Relaxed surfaces of RbZn2Sb2 (P-3m1)

Miller indices refer to the conventional cell with roughly a = 4.5 Å, c = 8.8 Å. A slab's termination, or an adsorbate's site, needn't be the most stable one. Unless it was free, the lattice is the bulk crystal's, which may come from another functional.

A (0001) slab (4 Rb, 8 Sb and 8 Zn atoms), relaxed in r2SCAN:
20
Lattice="4.3232 0 0 0 7.488 0 0 0 34.2585" pbc="T T F"
Rb 0 7.376 8.374
Sb 0 2.594 10.56
Sb 2.162 6.164 10.748
Zn 2.162 1.276 11.646
Zn 0 4.984 11.777
Zn 0 2.479 13.267
Zn 2.162 6.233 13.467
Sb 2.162 1.291 14.356
Sb 0 4.929 14.461
Rb 0 0.02 17.059
Rb 2.162 3.724 17.2
Sb 2.162 6.303 19.798
Sb 0 2.453 19.902
Zn 0 4.999 20.791
Zn 2.162 1.265 20.992
Zn 2.162 6.248 22.481
Zn 0 2.468 22.613
Sb 0 5.067 23.51
Sb 2.162 1.15 23.699
Rb 2.162 3.856 25.885
